Relaxed structures from a DFT study of Sn on In's site at the coherent twin boundary on (111) in InP (F-43m); a rotation twin

They can include metastable forms, forms that only their symmetry keeps from distorting, and reference structures, such as a clean host or a free molecule. Many lattices were held, and may come from another functional. Learned potentials proposed many of the starting structures, and made any amorphous part.

A periodic cell with the fault and a point defect at one site (119 In, 120 P and 1 Sn atoms, charge +1), relaxed in r2SCAN:
240
Lattice="12.6145 -7.283 0 0 14.566 0 0 0 34.3467" pbc="T T T"
In 6.317 -3.646 -0.001
In 10.527 -3.618 0.01
In 4.217 -0.024 0.01
In 6.297 3.636 -0.001
In 10.484 3.644 0.01
In 2.087 3.665 0.01
In 0 7.295 -0.001
In 8.397 7.259 0.01
In 2.13 10.927 0.01
P -0.001 0.001 2.534
P 6.304 -3.639 2.568
P 10.504 -3.638 2.573
P 4.211 0.007 2.573
P 8.409 0.001 2.565
P 2.11 3.645 2.573
P 6.309 3.644 2.568
P 10.513 3.634 2.573
P -0.001 7.281 2.568
P 4.204 7.284 2.565
P 8.403 7.29 2.573
P 2.1 10.917 2.573
In 8.401 -4.849 3.441
In 2.127 -1.227 3.425
In 6.314 -1.215 3.438
In 10.51 -1.205 3.437
In 4.213 2.434 3.441
In 8.404 2.424 3.437
In 0 2.458 3.425
In 2.104 6.078 3.437
In 6.3 6.068 3.437
In 10.487 6.056 3.425
In 0 9.702 3.441
In 4.21 9.707 3.438
P 8.407 -4.852 6.005
P 2.093 -1.207 5.99
P 6.305 -1.21 6.003
P 10.51 -1.215 6.003
P -0.001 2.419 5.99
P 4.207 2.431 6.005
P 8.411 2.429 6.003
P 2.103 6.068 6.003
P 6.308 6.073 6.003
P 10.521 6.076 5.99
P -0.001 9.709 6.005
P 4.202 9.712 6.003
In 10.508 -6.066 6.869
In 4.2 -2.424 6.863
In 8.407 -2.425 6.873
In 2.105 1.217 6.869
In 6.309 1.217 6.873
In 10.511 1.213 6.873
In -0.001 4.852 6.863
In 4.207 4.859 6.873
In 8.413 4.859 6.863
In 2.102 8.496 6.873
In 6.304 8.5 6.873
In -0.001 12.136 6.869
P 10.512 -6.068 9.443
P 4.201 -2.425 9.439
P 8.408 -2.426 9.447
P 2.102 1.215 9.444
P 6.307 1.216 9.447
P 10.512 1.214 9.447
P 0 4.853 9.439
P 4.205 4.856 9.447
P 8.412 4.858 9.439
P 2.102 8.497 9.447
P 6.306 8.499 9.447
P 0 12.14 9.444
In 8.409 -4.854 10.305
In 2.101 -1.213 10.306
In 6.304 -1.213 10.304
In 10.513 -1.215 10.304
In -0.001 2.428 10.305
In 4.204 2.429 10.305
In 8.41 2.43 10.304
In 2.101 6.068 10.304
In 6.309 6.07 10.304
In 10.512 6.07 10.306
In -0.001 9.712 10.305
In 4.203 9.713 10.304
P 8.411 -4.856 12.876
P 2.103 -1.214 12.876
P 6.307 -1.214 12.875
P 10.513 -1.214 12.875
P 0 2.428 12.876
P 4.205 2.427 12.876
P 8.41 2.429 12.875
P 2.102 6.069 12.875
P 6.308 6.069 12.875
P 10.513 6.069 12.876
P 0 9.711 12.876
P 4.205 9.712 12.875
In 6.308 -3.642 13.735
In 10.512 -3.641 13.735
In 0 0 13.735
In 4.205 0 13.735
In 8.41 0 13.732
In 2.103 3.642 13.735
In 6.307 3.641 13.735
In 10.512 3.642 13.735
In 0 7.283 13.735
In 4.205 7.283 13.732
In 8.41 7.283 13.735
In 2.103 10.925 13.735
P 6.308 -3.642 16.308
P 10.513 -3.642 16.308
P 0.001 0 16.308
P 4.206 -0.001 16.308
P 8.411 -0.001 16.307
P 2.103 3.641 16.308
P 6.308 3.641 16.308
P 10.513 3.641 16.308
P 0.001 7.283 16.308
P 4.206 7.282 16.306
P 8.411 7.282 16.308
P 2.103 10.924 16.308
In 10.513 -6.07 17.165
In 4.206 -2.429 17.165
In 8.41 -2.428 17.165
In 2.103 1.213 17.165
In 6.308 1.213 17.165
In 10.512 1.213 17.165
In 0.001 4.855 17.165
In 4.205 4.855 17.165
In 8.41 4.854 17.165
In 2.104 8.496 17.165
In 6.308 8.496 17.165
In 0.001 12.138 17.165
P 10.513 -6.07 19.741
P 4.206 -2.429 19.741
P 8.411 -2.428 19.741
P 2.103 1.213 19.741
P 6.309 1.212 19.741
P 10.513 1.213 19.741
P 0.001 4.854 19.741
P 4.206 4.855 19.741
P 8.411 4.854 19.741
P 2.104 8.496 19.741
P 6.308 8.495 19.741
P 0.001 12.137 19.741
In 8.41 -4.857 20.593
In 2.104 -1.215 20.595
In 6.308 -1.216 20.595
In 10.513 -1.215 20.595
In 0.001 2.427 20.595
In 4.206 2.427 20.593
In 8.41 2.427 20.595
In 2.103 6.068 20.595
In 6.308 6.067 20.595
In 10.513 6.068 20.595
In 0.001 9.709 20.593
In 4.206 9.71 20.595
P 8.411 -4.857 23.172
P 2.104 -1.216 23.173
P 6.308 -1.217 23.173
P 10.514 -1.215 23.173
P 0.001 2.427 23.173
P 4.205 2.426 23.171
P 8.409 2.427 23.173
P 2.102 6.068 23.173
P 6.308 6.066 23.173
P 10.512 6.067 23.173
P 0.001 9.71 23.172
P 4.207 9.71 23.173
In 6.31 -3.644 24.031
In 10.512 -3.643 24.028
In 0.001 -0.002 24.026
In 4.206 -0.001 24.028
In 8.41 -0.001 24.026
In 2.104 3.64 24.028
In 6.306 3.639 24.031
In 10.513 3.639 24.028
In 0.001 7.284 24.031
In 4.205 7.281 24.026
In 8.41 7.282 24.028
In 2.103 10.922 24.028
P 6.314 -3.646 26.619
P 10.512 -3.64 26.616
P 0.001 -0.001 26.614
P 4.208 -0.001 26.616
P 8.41 -0.001 26.612
P 2.104 3.643 26.616
P 6.302 3.637 26.619
P 10.511 3.639 26.616
P 0 7.289 26.619
P 4.205 7.282 26.613
P 8.408 7.282 26.616
P 2.105 10.922 26.616
In 8.416 -4.859 27.472
In 2.105 -1.216 27.454
In 6.311 -1.217 27.462
In 10.513 -1.211 27.462
In 0.001 2.429 27.454
In 4.2 2.424 27.472
In 8.407 2.425 27.462
In 2.103 6.072 27.462
In 6.305 6.066 27.462
In 10.511 6.067 27.454
In 0.001 9.716 27.472
In 4.209 9.708 27.462
P 2.111 -1.219 30.04
P 6.313 -1.217 30.043
P 10.512 -1.208 30.043
P 0 2.437 30.04
P 8.404 2.424 30.043
P 2.103 6.075 30.043
P 6.302 6.066 30.043
P 10.504 6.064 30.04
P 4.21 9.707 30.043
P 8.417 -4.86 30.059
P 4.197 2.423 30.059
P 0 9.719 30.059
In 10.527 -6.078 30.876
In 4.216 -2.434 30.892
In 8.416 -2.426 30.899
In 2.088 1.205 30.876
In 6.306 1.208 30.899
In 10.508 1.219 30.899
In 8.399 4.849 30.892
In 0 4.868 30.892
In 4.199 4.857 30.899
In 2.107 8.501 30.899
In 6.309 8.491 30.899
In 0 12.156 30.876
P 10.539 -6.084 33.491
P 4.214 -2.433 33.471
P 8.418 -2.435 33.477
P 2.076 1.199 33.491
P 6.295 1.21 33.477
P 10.514 1.226 33.477
P 4.196 4.848 33.477
P 0 4.867 33.471
P 8.4 4.85 33.471
P 2.1 8.509 33.477
P 6.318 8.494 33.477
P 0 12.169 33.491
Sn 0 0 34.34
In 8.41 0.001 34.341
In 4.205 7.284 34.341
